Relaxed crystal structures

GdYH4 (P4/mmm), relaxed in r2SCAN:
{"group": "P4/mmm", "cell": {"a": 3.702, "c": 5.258}, "sites": [["Gd", "1a", 0, 0, 0], ["Y", "1d", 0.5, 0.5, 0.5], ["H", "4i", 0, 0.5, 0.2543]]}

GdYAl2O6 (P21/m), relaxed in r2SCAN:
{"group": "P2_1/m", "cell": {"a": 5.317, "b": 7.413, "c": 5.214, "beta": 89.79}, "sites": [["Gd", "2e", 0.0451, 0.25, 0.9895], ["Y", "2e", 0.4519, 0.75, 0.4894], ["Al", "2c", 0, 0, 0.5], ["Al", "2b", 0.5, 0, 0], ["O", "2e", 0.4851, 0.25, 0.0819], ["O", "2e", 0.022, 0.75, 0.5763], ["O", "4f", 0.2912, 0.043, 0.7091], ["O", "4f", 0.2117, 0.9592, 0.2117]]}

GdYZr3N5 (R3m), relaxed in r2SCAN:
{"group": "R3m", "cell": {"a": 3.315, "c": 41.085}, "sites": [["Gd", "3a", 0, 0, 0], ["Y", "3a", 0, 0, 0.8015], ["Zr", "3a", 0, 0, 0.401], ["Zr", "3a", 0, 0, 0.2017], ["Zr", "3a", 0, 0, 0.5988], ["N", "3a", 0, 0, 0.704], ["N", "3a", 0, 0, 0.099], ["N", "3a", 0, 0, 0.504], ["N", "3a", 0, 0, 0.9002], ["N", "3a", 0, 0, 0.2958]]}

GdYTi3N5 (R3m), relaxed in r2SCAN:
{"group": "R3m", "cell": {"a": 3.159, "c": 39.363}, "sites": [["Gd", "3a", 0, 0, 0], ["Y", "3a", 0, 0, 0.8032], ["Ti", "3a", 0, 0, 0.4019], ["Ti", "3a", 0, 0, 0.2044], ["Ti", "3a", 0, 0, 0.5977], ["N", "3a", 0, 0, 0.7065], ["N", "3a", 0, 0, 0.0986], ["N", "3a", 0, 0, 0.5081], ["N", "3a", 0, 0, 0.9009], ["N", "3a", 0, 0, 0.2933]]}

GdYZr3N5 (Cm), relaxed in r2SCAN:
{"group": "Cm", "cell": {"a": 11.107, "b": 3.312, "c": 8.147, "beta": 119.51}, "sites": [["Gd", "2a", 0, 0, 0], ["Y", "2a", 0.4018, 0, 0.5987], ["Zr", "2a", 0.201, 0, 0.7993], ["Zr", "2a", 0.6007, 0, 0.399], ["Zr", "2a", 0.8008, 0, 0.1998], ["N", "2a", 0.7878, 0, 0.6917], ["N", "2a", 0.0072, 0, 0.4959], ["N", "2a", 0.2022, 0, 0.302], ["N", "2a", 0.3928, 0, 0.105], ["N", "2a", 0.614, 0, 0.9017]]}
